Relaxed crystal structures

LaMn3Rh4O12 (Im-3), relaxed in HSE06:
{"group": "Im-3", "cell": {"a": 7.49}, "sites": [["La", "2a", 0, 0, 0], ["Mn", "6b", 0, 0.5, 0.5], ["Rh", "8c", 0.25, 0.25, 0.25], ["O", "24g", 0, 0.1719, 0.3139]]}

La2Mn6Rh7WO24 (P-1), relaxed in HSE06:
{"group": "P-1", "cell": {"a": 7.484, "b": 7.55, "c": 7.575, "alpha": 90.71, "beta": 90.38, "gamma": 90.6}, "sites": [["La", "2i", 0.2419, 0.7638, 0.7622], ["Mn", "2i", 0.2067, 0.7523, 0.2519], ["Mn", "2i", 0.25, 0.2468, 0.7564], ["Mn", "2i", 0.2514, 0.2282, 0.2407], ["Rh", "1a", 0, 0, 0], ["Rh", "1b", 0, 0, 0.5], ["Rh", "1c", 0, 0.5, 0], ["Rh", "1d", 0.5, 0, 0], ["Rh", "1e", 0.5, 0.5, 0], ["Rh", "1f", 0.5, 0, 0.5], ["Rh", "1g", 0, 0.5, 0.5], ["W", "1h", 0.5, 0.5, 0.5], ["O", "2i", 0.0621, 0.2521, 0.0741], ["O", "2i", 0.0665, 0.2485, 0.4165], ["O", "2i", 0.0673, 0.4255, 0.7491], ["O", "2i", 0.0689, 0.0689, 0.7521], ["O", "2i", 0.2485, 0.9078, 0.4692], ["O", "2i", 0.2502, 0.9644, 0.0896], ["O", "2i", 0.2509, 0.5912, 0.0409], ["O", "2i", 0.2594, 0.559, 0.4644], ["O", "2i", 0.417, 0.0598, 0.7516], ["O", "2i", 0.431, 0.4337, 0.7439], ["O", "2i", 0.4402, 0.2518, 0.421], ["O", "2i", 0.4416, 0.2513, 0.0774]]}

La2CoMn6Rh7O24 (R-3), relaxed in HSE06:
{"group": "R-3", "cell": {"a": 10.486, "c": 13.026}, "sites": [["La", "6c", 0, 0, 0.2482], ["Co", "3a", 0, 0, 0], ["Mn", "18f", 0.0079, 0.5, 0.7455], ["Rh", "3b", 0, 0, 0.5], ["Rh", "9d", 0.5, 0, 0.5], ["Rh", "9e", 0.5, 0, 0], ["O", "18f", 0.0044, 0.1557, 0.4061], ["O", "18f", 0.0128, 0.155, 0.9138], ["O", "18f", 0.0482, 0.2835, 0.7034], ["O", "18f", 0.0488, 0.2658, 0.2029]]}

La2Mn6Rh7SbO24 (P-1), relaxed in HSE06:
{"group": "P-1", "cell": {"a": 7.513, "b": 7.555, "c": 7.567, "alpha": 90.74, "beta": 90.13, "gamma": 90.47}, "sites": [["La", "2i", 0.2418, 0.7644, 0.7589], ["Mn", "2i", 0.2071, 0.7529, 0.2504], ["Mn", "2i", 0.2467, 0.2458, 0.7562], ["Mn", "2i", 0.2487, 0.2287, 0.2401], ["Rh", "1a", 0, 0, 0], ["Rh", "1b", 0, 0, 0.5], ["Rh", "1c", 0, 0.5, 0], ["Rh", "1d", 0.5, 0, 0], ["Rh", "1e", 0.5, 0.5, 0], ["Rh", "1f", 0.5, 0, 0.5], ["Rh", "1g", 0, 0.5, 0.5], ["Sb", "1h", 0.5, 0.5, 0.5], ["O", "2i", 0.0622, 0.4199, 0.7486], ["O", "2i", 0.0629, 0.2484, 0.4143], ["O", "2i", 0.0627, 0.2521, 0.0726], ["O", "2i", 0.071, 0.0664, 0.7519], ["O", "2i", 0.2491, 0.9143, 0.4656], ["O", "2i", 0.2498, 0.9645, 0.0882], ["O", "2i", 0.2508, 0.5924, 0.0357], ["O", "2i", 0.2569, 0.5691, 0.4551], ["O", "2i", 0.4164, 0.0609, 0.7517], ["O", "2i", 0.4234, 0.4376, 0.7453], ["O", "2i", 0.4375, 0.2518, 0.4212], ["O", "2i", 0.4396, 0.2515, 0.0773]]}

La2Mn6Rh7TiO24 (P1), relaxed in HSE06:
{"group": "P1", "cell": {"a": 7.477, "b": 7.527, "c": 7.493, "alpha": 88.82, "beta": 90.35, "gamma": 90.3}, "sites": [["La", "1a", 0.0046, -0.0066, -0.0067], ["La", "1a", 0.4953, 0.5009, 0.5073], ["Mn", "1a", 0.4994, 0.5005, 0.0011], ["Mn", "1a", -0.0029, 0.0011, 0.4975], ["Mn", "1a", 0.5056, 0.0038, 0.4946], ["Mn", "1a", 0.0477, 0.4968, 0.0015], ["Mn", "1a", -0.0015, 0.5026, 0.4846], ["Mn", "1a", 0.5017, -0.0022, 0.0127], ["Ti", "1a", 0.7576, 0.2555, 0.2443], ["Rh", "1a", 0.2499, 0.7539, 0.7479], ["Rh", "1a", 0.7505, 0.7511, 0.75], ["Rh", "1a", 0.2509, 0.2456, 0.2525], ["Rh", "1a", 0.2488, 0.7514, 0.254], ["Rh", "1a", 0.7513, 0.249, 0.7496], ["Rh", "1a", 0.2493, 0.2457, 0.7479], ["Rh", "1a", 0.7507, 0.7503, 0.2529], ["O", "1a", 0.6881, 0.178, 1.0072], ["O", "1a", 0.1884, 0.6709, 0.5036], ["O", "1a", 0.3156, 0.8267, -0.0008], ["O", "1a", 0.8111, 0.3232, 0.4939], ["O", "1a", 0.6914, 0.8322, -0.0009], ["O", "1a", 0.1847, 0.3281, 0.4978], ["O", "1a", 0.317, 0.1694, 0.0024], ["O", "1a", 0.8078, 0.6673, 0.5043], ["O", "1a", 0.8163, 0.0025, 0.3157], ["O", "1a", 0.3151, 0.4987, 0.8248], ["O", "1a", 0.1783, 0.0008, 0.6746], ["O", "1a", 0.6742, 0.4958, 0.192], ["O", "1a", 0.1651, -0.0034, 0.3089], ["O", "1a", 0.6661, 0.4985, 0.8106], ["O", "1a", 0.8263, 0.0016, 0.6824], ["O", "1a", 0.327, 0.5003, 0.1888], ["O", "1a", -0.0072, 0.2893, 0.1908], ["O", "1a", 0.5005, 0.8055, 0.6571], ["O", "1a", 0.001, 0.7103, 0.839], ["O", "1a", 0.5071, 0.1956, 0.3235], ["O", "1a", 0.0018, 0.2895, 0.8358], ["O", "1a", 0.5, 0.8377, 0.3064], ["O", "1a", -0.0006, 0.6618, 0.2099], ["O", "1a", 0.5002, 0.189, 0.6663]]}

La2Mn6Rh7RuO24 (R-3), relaxed in HSE06:
{"group": "R-3", "cell": {"a": 10.512, "c": 13.157}, "sites": [["La", "6c", 0, 0, 0.2481], ["Mn", "18f", 0.0011, 0.5002, 0.2502], ["Rh", "3a", 0, 0, 0], ["Rh", "9d", 0.5, 0, 0.5], ["Rh", "9e", 0.5, 0, 0], ["Ru", "3b", 0, 0, 0.5], ["O", "18f", 0.0067, 0.155, 0.9056], ["O", "18f", 0.0075, 0.1546, 0.4051], ["O", "18f", 0.0494, 0.2783, 0.7034], ["O", "18f", 0.0498, 0.2816, 0.2027]]}

La2BiMn6Rh7O24 (R-3), relaxed in HSE06:
{"group": "R-3", "cell": {"a": 10.844, "c": 12.759}, "sites": [["La", "6c", 0, 0, 0.2667], ["Bi", "3a", 0, 0, 0], ["Mn", "18f", 0.0053, 0.5004, 0.2521], ["Rh", "3b", 0, 0, 0.5], ["Rh", "9d", 0.5, 0, 0.5], ["Rh", "9e", 0.5, 0, 0], ["O", "18f", 0.0166, 0.173, 0.4226], ["O", "18f", 0.0177, 0.2016, 0.9315], ["O", "18f", 0.0414, 0.2434, 0.7036], ["O", "18f", 0.0465, 0.2449, 0.1978]]}

LaMn3Rh4O12 (R-3), relaxed in HSE06:
{"group": "R-3", "cell": {"a": 10.53, "c": 6.551}, "sites": [["La", "3b", 0, 0, 0.5], ["Mn", "9d", 0.5, 0, 0.5], ["Rh", "3a", 0, 0, 0], ["Rh", "9e", 0.5, 0, 0], ["O", "18f", 0.0071, 0.8517, 0.1885], ["O", "18f", 0.0491, 0.7702, 0.594]]}
